Relaxed crystal structures

Rb3AlP2 (Ibam), relaxed in r2SCAN+rVV10:
{"group": "Ibam", "cell": {"a": 7.894, "b": 14.573, "c": 6.52}, "sites": [["Rb", "4a", 0, 0, 0.25], ["Rb", "8j", 0.2143, 0.3203, 0], ["Al", "4b", 0.5, 0, 0.25], ["P", "8j", 0.1674, 0.5866, 0]]}

Rb4BP2 (R-3m), relaxed in r2SCAN+rVV10:
{"group": "R-3m", "cell": {"a": 5.749, "c": 25.921}, "sites": [["B", "3a", 0, 0, 0], ["P", "6c", 0, 0, 0.0687], ["Rb", "6c", 0, 0, 0.2034], ["Rb", "6c", 0, 0, 0.3691]]}

Rb8WP4 (Fd-3m), relaxed in r2SCAN+rVV10:
{"group": "Fd-3m", "origin": 1, "cell": {"a": 15.714}, "sites": [["W", "8a", 0, 0, 0], ["Rb", "16c", 0.125, 0.125, 0.125], ["Rb", "48f", 0.2848, 0, 0], ["P", "32e", 0.9139, 0.9139, 0.9139]]}

Rb3P7 (P-3), relaxed in r2SCAN+rVV10:
{"group": "P-3", "cell": {"a": 9.314, "c": 8.697}, "sites": [["P", "2d", "1/3", "2/3", 0.4389], ["P", "6g", 0.133, 0.6872, 0.3279], ["P", "6g", 0.2009, 0.6829, 0.0944], ["Rb", "6g", 0.7371, 0.6333, 0.2768]]}

RbBeP (P4/nmm), relaxed in r2SCAN+rVV10:
{"group": "P4/nmm", "origin": 2, "cell": {"a": 3.92, "c": 8.219}, "sites": [["Be", "2a", 0.75, 0.25, 0], ["P", "2c", 0.25, 0.25, 0.1454], ["Rb", "2c", 0.25, 0.25, 0.6573]]}

RbAlSi (P4/nmm), relaxed in r2SCAN+rVV10:
{"group": "P4/nmm", "origin": 2, "cell": {"a": 4.28, "c": 8.596}, "sites": [["Al", "2a", 0.75, 0.25, 0], ["Si", "2c", 0.25, 0.25, 0.1693], ["Rb", "2c", 0.25, 0.25, 0.6473]]}

Rb3Al2Si2 (I4/mmm), relaxed in r2SCAN+rVV10:
{"group": "I4/mmm", "cell": {"a": 4.21, "c": 30.063}, "sites": [["Rb", "2a", 0, 0, 0], ["Rb", "4e", 0, 0, 0.3575], ["Al", "4d", 0, 0.5, 0.25], ["Si", "4e", 0, 0, 0.2007]]}

Cs3AlP2 (C2/m), relaxed in r2SCAN+rVV10:
{"group": "C2/m", "cell": {"a": 12.865, "b": 13.019, "c": 6.205, "beta": 118.74}, "sites": [["Cs", "8j", 0.3279, 0.2972, 0.3193], ["Cs", "4i", 0.6032, 0, 0.3467], ["Al", "4g", 0, 0.1074, 0], ["P", "4g", 0, 0.2805, 0], ["P", "4i", 0.1564, 0, 0.0528]]}

Rb11Al10Si10 (I4/m), relaxed in r2SCAN+rVV10:
{"group": "I4/m", "cell": {"a": 9.318, "c": 27.579}, "sites": [["Rb", "2a", 0, 0, 0], ["Rb", "4e", 0, 0, 0.3693], ["Rb", "16i", 0.3024, 0.1001, 0.1317], ["Al", "4d", 0, 0.5, 0.25], ["Al", "16i", 0.1995, 0.9002, 0.2496], ["Si", "4e", 0, 0, 0.195], ["Si", "16i", 0.4001, 0.7992, 0.1959]]}

Rb7Al6Si6 (Fmmm), relaxed in PBEsol:
{"group": "Fmmm", "cell": {"a": 5.889, "b": 17.726, "c": 29.276}, "sites": [["Rb", "4a", 0, 0, 0], ["Rb", "8i", 0, 0, 0.3592], ["Rb", "16m", 0, 0.1668, 0.1408], ["Al", "8f", 0.25, 0.25, 0.25], ["Al", "16k", 0.25, 0.0833, 0.25], ["Si", "8i", 0, 0, 0.1986], ["Si", "16m", 0, 0.3333, 0.1986]]}

Rb5Al4Si4 (Cmmm), relaxed in PBEsol:
{"group": "Cmmm", "cell": {"a": 5.862, "b": 29.968, "c": 5.861}, "sites": [["Rb", "2a", 0, 0, 0], ["Rb", "4i", 0, 0.3582, 0], ["Rb", "4j", 0, 0.1417, 0.5], ["Al", "8m", 0.25, 0.25, 0.2502], ["Si", "4i", 0, 0.1994, 0], ["Si", "4j", 0, 0.3006, 0.5]]}

Rb7Al6Si6 (Fmmm), relaxed in r2SCAN+rVV10:
{"group": "Fmmm", "cell": {"a": 5.865, "b": 17.636, "c": 29.201}, "sites": [["Rb", "4a", 0, 0, 0], ["Rb", "8i", 0, 0, 0.3624], ["Rb", "16m", 0, 0.1672, 0.137], ["Al", "8f", 0.25, 0.25, 0.25], ["Al", "16k", 0.25, 0.0833, 0.25], ["Si", "8i", 0, 0, 0.1984], ["Si", "16m", 0, 0.3333, 0.1985]]}

Rb7Al6Si6 (I4/mmm), relaxed in r2SCAN+rVV10:
{"group": "I4/mmm", "cell": {"a": 4.25, "c": 64.395}, "sites": [["Rb", "2a", 0, 0, 0], ["Rb", "4e", 0, 0, 0.4343], ["Rb", "4e", 0, 0, 0.1626], ["Rb", "4e", 0, 0, 0.2975], ["Al", "8g", 0, 0.5, 0.1152], ["Al", "4d", 0, 0.5, 0.25], ["Si", "4e", 0, 0, 0.0926], ["Si", "4e", 0, 0, 0.3618], ["Si", "4e", 0, 0, 0.2272]]}

RbAlSi (Pnma), no spin, relaxed in r2SCAN+rVV10:
{"group": "Pnma", "cell": {"a": 6.324, "b": 4.178, "c": 14.078}, "sites": [["Rb", "4c", 0.1094, 0.25, 0.1691], ["Al", "4c", 0.1107, 0.25, 0.472], ["Si", "4c", 0.3616, 0.25, 0.8845]]}

Rb7Al6Si6 (I4mm), relaxed in r2SCAN+rVV10:
{"group": "I4mm", "cell": {"a": 4.2, "c": 70.667}, "sites": [["Rb", "2a", 0, 0, 0], ["Rb", "2a", 0, 0, 0.5935], ["Rb", "2a", 0, 0, 0.1304], ["Rb", "2a", 0, 0, 0.7203], ["Rb", "2a", 0, 0, 0.2832], ["Rb", "2a", 0, 0, 0.8423], ["Rb", "2a", 0, 0, 0.4045], ["Al", "4b", 0, 0.5, 0.0497], ["Al", "4b", 0, 0.5, 0.1743], ["Al", "4b", 0, 0.5, 0.4502], ["Si", "2a", 0, 0, 0.5293], ["Si", "2a", 0, 0, 0.0711], ["Si", "2a", 0, 0, 0.6531], ["Si", "2a", 0, 0, 0.1952], ["Si", "2a", 0, 0, 0.9291], ["Si", "2a", 0, 0, 0.4707]]}
